Relaxed structures: Fd-3m Ca2Ta2O7(110) on Fm-3m Rb2PbCl6(110)

1 cell of Ca2Ta2O7(110) on 1 of Rb2PbCl6(110), with [1-10] along [1-10]; the film is strained by −2.6% and −2.6% in the plane and +1.7% along its normal. The learned potential PET-MAD placed the film on the substrate, for up to three pairs of terminations. DFT then relaxed up to 6 Å on each side of the interface, with the rest of the substrate held and the rest of the film rigid, and the same atoms of each slab alone.

The interface (20 Ca, 42 Cl, 70 O, 7 Pb, 14 Rb and 20 Ta atoms), relaxed in r2SCAN+rVV10:
173
Lattice="7.1708 0 0 0 10.141 0 0 0 57.6" pbc="T T F"
Cl 5.288 0.001 6.611
Cl 1.875 10.137 6.614
Pb 7.167 -0.001 8.264
Cl 0 2.538 8.368
Cl 7.161 7.599 8.37
Rb 3.583 2.333 8.557
Rb 3.583 7.805 8.554
Cl 1.818 5.074 10.102
Cl 5.345 5.066 10.097
Cl 5.423 0.001 10.156
Cl 1.743 10.139 10.155
Rb 7.17 2.511 11.938
Pb 3.586 5.071 11.936
Rb 0.001 7.626 11.937
Cl 3.578 2.534 11.959
Cl 3.59 7.607 11.958
Cl 1.791 0 13.729
Cl 5.379 0 13.729
Cl 1.794 5.071 13.726
Cl 5.377 5.071 13.726
Pb 0 0 15.52
Cl 0 2.533 15.52
Rb 3.585 2.535 15.52
Cl 0 7.608 15.52
Rb 3.585 7.606 15.52
Cl 1.791 0 17.312
Cl 5.379 0 17.312
Cl 1.794 5.071 17.314
Cl 5.377 5.071 17.314
Rb 0 2.535 19.106
Cl 3.585 2.537 19.106
Pb 3.585 5.071 19.106
Rb 0 7.606 19.106
Cl 3.585 7.604 19.106
Cl 1.791 0 20.9
Cl 5.379 0 20.9
Cl 1.794 5.071 20.897
Cl 5.377 5.071 20.897
Pb 0 0 22.691
Cl 0 2.533 22.691
Rb 3.585 2.535 22.691
Cl 0 7.608 22.691
Rb 3.585 7.606 22.691
Cl 1.791 0 24.483
Cl 5.379 0 24.483
Cl 1.794 5.071 24.485
Cl 5.377 5.071 24.485
Rb 0.003 2.514 26.244
Cl 3.586 2.523 26.239
Pb 3.586 5.066 26.277
Rb 0.003 7.604 26.311
Cl 3.59 7.598 26.274
Cl 1.815 5.046 28.097
Cl 5.36 5.041 28.098
Cl 1.787 10.096 28.096
Cl 5.405 10.097 28.096
Rb 3.595 2.203 29.605
Cl 0.013 2.623 29.735
Rb 3.599 7.647 29.77
Cl 0.011 7.583 29.935
Pb 0.012 10.136 29.969
O 2.155 5.808 31.531
O 5.044 5.808 31.534
Ca 0.012 4.667 31.805
Cl 1.891 10.101 31.767
Cl 5.306 10.103 31.767
Ta 3.599 4.826 32.129
O 2.293 3.216 32.226
O 4.906 3.217 32.227
O 0.014 2.163 33.207
Ca 1.737 7.139 33.645
O 3.599 1.203 33.714
Ta 1.875 2.035 33.663
Ta 5.324 2.035 33.663
O 0.015 5.63 33.739
Ca 5.459 7.134 33.661
O 3.599 8.276 33.801
O 0.013 8.709 33.821
O 3.597 5.383 33.891
O 2.137 3.291 35.045
O 5.062 3.292 35.044
O 1.431 0.742 35.126
O 5.768 0.743 35.127
Ta 0.014 9.573 35.427
Ca 3.599 9.613 35.57
Ta 3.599 4.522 35.736
Ca 0.015 4.62 35.731
O 2.189 5.731 36.113
O 5.01 5.734 36.108
O 1.439 8.338 36.074
O 5.758 8.338 36.072
O 0.014 0.117 37.518
O 3.599 0.668 37.487
Ca 1.746 1.867 37.503
Ca 5.453 1.867 37.503
O 0.014 3.267 37.489
O 3.6 3.743 37.485
O 0.014 6.318 37.495
Ta 1.793 7.111 37.497
Ta 5.406 7.111 37.496
O 3.599 7.776 37.51
O 2.191 5.8 38.949
O 5.007 5.8 38.946
O 5.776 8.322 38.95
O 1.422 8.32 38.952
Ca 0.014 4.524 39.371
Ta 3.599 4.527 39.369
Ta 0.014 9.595 39.37
Ca 3.598 9.6 39.372
O 1.419 0.731 39.793
O 5.779 0.732 39.791
O 2.193 3.25 39.791
O 5.006 3.251 39.791
O 3.6 1.252 41.239
Ta 1.806 1.992 41.241
Ta 5.392 1.991 41.241
O 0.013 2.733 41.244
O 3.602 5.215 41.242
O 0.014 5.768 41.242
Ca 1.808 7.061 41.243
Ca 5.39 7.061 41.24
O 3.598 8.355 41.242
O 0.011 8.906 41.241
O 1.422 0.729 42.689
O 5.776 0.73 42.692
O 5.007 3.25 42.694
O 2.191 3.251 42.692
Ca 0.013 4.53 43.115
Ta 3.599 4.524 43.113
Ta 0.014 9.598 43.112
Ca 3.599 9.595 43.114
O 2.193 5.803 43.534
O 5.004 5.801 43.536
O 1.421 8.321 43.534
O 5.779 8.32 43.534
O 0.016 0.145 44.985
O 3.599 0.698 44.985
Ca 1.804 1.99 44.983
Ca 5.393 1.99 44.986
O 0.013 3.284 44.985
O 3.597 3.835 44.984
O 0.014 6.323 44.982
Ta 1.807 7.062 44.984
Ta 5.392 7.062 44.984
O 3.599 7.803 44.987
O 2.17 5.729 46.41
O 5.026 5.73 46.408
O 1.403 8.289 46.4
O 5.796 8.289 46.4
Ca 0.013 4.651 46.728
Ta 3.599 4.571 46.789
Ca 3.599 9.534 46.875
Ta 0.015 9.536 47.033
O 1.469 0.68 47.373
O 5.732 0.683 47.371
O 2.128 3.255 47.353
O 5.071 3.256 47.352
O 3.597 8.14 48.534
Ta 1.885 2.037 48.741
Ta 5.316 2.038 48.74
O 3.602 5.234 48.655
O 0.013 5.605 48.708
O 0.011 8.748 48.7
O 3.602 1.162 48.936
Ca 1.752 7.137 48.866
Ca 5.441 7.136 48.86
O 0.016 2.01 49.274
O 2.242 3.163 50.232
O 4.962 3.166 50.231
Ca 0.013 4.569 50.55
Ta 3.601 4.763 50.464
O 2.106 5.712 50.975
O 5.088 5.717 50.982

The strained slab of Fd-3m Ca2Ta2O7(110) alone (20 Ca, 70 O and 20 Ta atoms), relaxed in r2SCAN+rVV10:
110
Lattice="7.1708 0 0 0 10.141 0 0 0 33.6" pbc="T T F"
O 2.11 5.68 7.069
O 5.091 5.681 7.068
Ca 0.015 4.538 7.482
Ta 3.601 4.727 7.584
O 2.244 3.128 7.795
O 4.959 3.13 7.796
O 0.016 1.985 8.76
O 3.602 1.139 9.128
Ca 1.78 7.06 9.188
Ca 5.421 7.06 9.192
Ta 1.886 2.015 9.289
Ta 5.317 2.015 9.289
O 0.015 5.549 9.334
O 0.016 8.703 9.296
O 3.601 5.211 9.383
O 3.6 8.122 9.48
O 1.464 0.666 10.68
O 5.739 0.666 10.68
O 2.118 3.246 10.652
O 5.084 3.246 10.653
Ta 0.016 9.507 10.938
Ca 3.601 9.512 11.118
Ta 3.601 4.54 11.279
Ca 0.016 4.61 11.338
O 2.188 5.719 11.646
O 5.014 5.719 11.644
O 1.404 8.284 11.623
O 5.797 8.284 11.621
O 3.6 0.633 13.04
O 3.601 3.737 13.026
O 3.601 7.75 13.047
O 0.016 0.084 13.067
Ca 1.751 1.829 13.07
Ca 5.45 1.829 13.07
O 0.015 3.228 13.056
O 0.015 6.283 13.062
Ta 1.792 7.09 13.061
Ta 5.41 7.09 13.06
O 2.193 5.778 14.499
O 5.009 5.777 14.496
O 1.424 8.298 14.502
O 5.778 8.299 14.5
Ca 0.016 4.502 14.921
Ta 3.601 4.505 14.919
Ta 0.016 9.572 14.921
Ca 3.6 9.578 14.922
O 1.421 0.709 15.344
O 5.78 0.71 15.342
O 2.195 3.227 15.341
O 5.008 3.229 15.342
O 3.601 1.23 16.789
Ta 1.808 1.97 16.791
Ta 5.394 1.969 16.792
O 0.015 2.711 16.794
O 3.603 5.193 16.792
O 0.015 5.746 16.793
Ca 1.809 7.038 16.794
Ca 5.391 7.038 16.79
O 3.6 8.333 16.793
O 0.013 8.883 16.791
O 1.424 0.707 18.239
O 5.778 0.708 18.242
O 2.192 3.229 18.243
O 5.009 3.228 18.245
Ca 0.015 4.508 18.665
Ta 3.601 4.502 18.664
Ta 0.015 9.575 18.662
Ca 3.601 9.572 18.664
O 2.195 5.781 19.084
O 5.006 5.779 19.087
O 1.422 8.299 19.085
O 5.78 8.298 19.084
O 0.018 0.122 20.535
O 3.601 0.676 20.536
Ca 1.806 1.968 20.533
Ca 5.395 1.968 20.537
O 0.014 3.262 20.535
O 3.599 3.813 20.534
O 0.016 6.3 20.532
Ta 1.809 7.04 20.535
Ta 5.393 7.04 20.534
O 3.601 7.781 20.537
O 5.798 8.267 21.95
O 2.172 5.706 21.96
O 5.028 5.708 21.958
O 1.404 8.267 21.951
Ta 3.601 4.549 22.339
Ca 0.015 4.629 22.278
Ca 3.601 9.511 22.425
Ta 0.017 9.514 22.584
O 1.471 0.658 22.924
O 5.734 0.661 22.922
O 2.129 3.233 22.903
O 5.072 3.234 22.902
O 3.599 8.117 24.085
O 3.604 5.212 24.205
Ta 1.887 2.015 24.291
Ta 5.318 2.016 24.29
O 0.015 5.583 24.258
O 0.013 8.726 24.25
Ca 1.754 7.115 24.417
Ca 5.443 7.114 24.411
O 3.603 1.14 24.487
O 0.018 1.988 24.824
O 2.243 3.14 25.782
O 4.964 3.144 25.782
Ta 3.602 4.74 26.014
Ca 0.014 4.547 26.1
O 2.108 5.69 26.525
O 5.09 5.694 26.532
